Relaxed crystal structures

K4SnSb2F14 (P-1), relaxed in r2SCAN:
{"group": "P-1", "cell": {"a": 6.728, "b": 7.432, "c": 7.587, "alpha": 92.58, "beta": 91.69, "gamma": 115.81}, "sites": [["K", "2i", 0.1482, 0.2663, 0.5854], ["K", "2i", 0.2844, 0.5518, 0.1432], ["Sn", "1a", 0, 0, 0], ["Sb", "2i", 0.3965, 0.8135, 0.6891], ["F", "2i", 0.0612, 0.7698, 0.0544], ["F", "2i", 0.0802, 0.6228, 0.6716], ["F", "2i", 0.1475, 0.1377, 0.2295], ["F", "2i", 0.2771, 0.9377, 0.4949], ["F", "2i", 0.2806, 0.1278, 0.8805], ["F", "2i", 0.4028, 0.5718, 0.8131], ["F", "2i", 0.4303, 0.662, 0.4837]]}

KSb2F11 (P-1), relaxed in r2SCAN:
{"group": "P-1", "cell": {"a": 4.988, "b": 5.035, "c": 8.482, "alpha": 83.36, "beta": 75.13, "gamma": 83.49}, "sites": [["K", "1a", 0, 0, 0], ["Sb", "2i", 0.4391, 0.3799, 0.2914], ["F", "1h", 0.5, 0.5, 0.5], ["F", "2i", 0.1087, 0.2573, 0.4202], ["F", "2i", 0.2161, 0.4865, 0.8195], ["F", "2i", 0.263, 0.7207, 0.2505], ["F", "2i", 0.3536, 0.9444, 0.6686], ["F", "2i", 0.3993, 0.2565, 0.0969]]}

KSbF6 (P-31c), relaxed in r2SCAN:
{"group": "P-31c", "cell": {"a": 5.557, "c": 11.102}, "sites": [["K", "2c", "1/3", "2/3", 0.25], ["Sb", "2b", 0, 0, 0], ["F", "12i", 0.281, 0.2729, 0.0995]]}

KSbF6 (Ccce), relaxed in r2SCAN:
{"group": "Ccce", "origin": 2, "cell": {"a": 10.41, "b": 10.324, "c": 9.881}, "sites": [["K", "8e", 0.2514, 0.25, 0.25], ["Sb", "8d", 0, 0, 0], ["F", "16i", 0.1292, 0.1252, 0.9635], ["F", "16i", 0.9231, 0.1161, 0.1235], ["F", "16i", 0.1033, 0.9316, 0.1408]]}

K2SnF6 (P21/c), relaxed in r2SCAN:
{"group": "P2_1/n", "cell": {"a": 6.19, "b": 6.671, "c": 8.711, "beta": 97.43}, "sites": [["K", "4e", 0.5452, 0.9329, 0.243], ["Sn", "2a", 0, 0, 0], ["F", "4e", 0.1488, 0.0897, 0.2016], ["F", "4e", 0.7405, 0.1569, 0.0383], ["F", "4e", 0.1246, 0.2317, 0.9005]]}

K2SnF6 (Fm-3m), relaxed in r2SCAN:
{"group": "Fm-3m", "cell": {"a": 8.425}, "sites": [["K", "8c", 0.25, 0.25, 0.25], ["Sn", "4a", 0, 0, 0], ["F", "24e", 0.2335, 0, 0]]}
